Relaxed crystal structures

SmPaO4 (I41/amd), relaxed in r2SCAN:
{"group": "I4_1/amd", "origin": 2, "cell": {"a": 5.447, "c": 10.799}, "sites": [["Sm", "4a", 0, 0.75, 0.125], ["Pa", "4b", 0, 0.25, 0.375], ["O", "16f", 0.2663, 0, 0]]}

Pa2O5 (Pbam), relaxed in r2SCAN:
{"group": "Pbam", "cell": {"a": 6.923, "b": 7.986, "c": 4.199}, "sites": [["Pa", "4g", 0.2755, 0.1231, 0], ["O", "4h", 0.2839, 0.1345, 0.5], ["O", "4g", 0.6048, 0.1385, 0], ["O", "2a", 0, 0, 0]]}

Pa2O5 (Cmmm), relaxed in r2SCAN:
{"group": "Cmmm", "cell": {"a": 4.305, "b": 14.402, "c": 4.203}, "sites": [["Pa", "4i", 0, 0.147, 0], ["O", "4j", 0, 0.1469, 0.5], ["O", "4i", 0, 0.3077, 0], ["O", "2a", 0, 0, 0]]}

Pa2O5 (I4/m), relaxed in r2SCAN:
{"group": "I4/m", "cell": {"a": 8.468, "c": 5.366}, "sites": [["Pa", "8h", 0.2052, 0.3954, 0], ["O", "4d", 0, 0.5, 0.25], ["O", "16i", 0.1034, 0.2154, 0.2651]]}

Pa2Mo2O11 (C2/m), relaxed in r2SCAN:
{"group": "C2/m", "cell": {"a": 18.496, "b": 7.544, "c": 4.192, "beta": 89.81}, "sites": [["Pa", "4i", 0.1135, 0, -0.0011], ["Mo", "4i", 0.1696, 0.5, 0.103], ["O", "2a", 0, 0, 0], ["O", "4i", 0.1162, 0, 0.4989], ["O", "8j", 0.1228, 0.2983, 0.0089], ["O", "4i", 0.2644, 0.5, 0.0066], ["O", "4i", 0.1701, 0.5, 0.5109]]}

Pa2Mo2O11 (Cmm2), relaxed in r2SCAN:
{"group": "Cmm2", "cell": {"a": 20.104, "b": 8.271, "c": 4.194}, "sites": [["Pa", "4c", 0.25, 0.25, 0], ["Mo", "4d", 0.0911, 0, 0.1039], ["O", "4c", 0.25, 0.25, 0.5002], ["O", "4d", 0.2703, 0, 0.002], ["O", "8f", 0.1365, 0.177, 0.0168], ["O", "4d", 0.0865, 0, 0.5118], ["O", "2a", 0, 0, 0.0003]]}

AlPaMoO7 (R3m), relaxed in r2SCAN:
{"group": "R3m", "cell": {"a": 5.997, "c": 21.554}, "sites": [["Pa", "3a", 0, 0, 0], ["Al", "3a", 0, 0, 0.4015], ["Mo", "3a", 0, 0, 0.5672], ["O", "3a", 0, 0, 0.4849], ["O", "9b", 0.1732, -0.1732, 0.0443], ["O", "9b", -0.174, 0.174, -0.0719]]}

Pa2W2O11 (C2/m), relaxed in r2SCAN:
{"group": "C2/m", "cell": {"a": 18.578, "b": 7.576, "c": 4.167, "beta": 89.83}, "sites": [["Pa", "4i", 0.1131, 0, -0.0014], ["W", "4i", 0.1698, 0.5, 0.0958], ["O", "2a", 0, 0, 0], ["O", "4i", 0.1159, 0, 0.4987], ["O", "8j", 0.1227, 0.2973, 0.0083], ["O", "4i", 0.265, 0.5, 0.0066], ["O", "4i", 0.1701, 0.5, 0.5135]]}
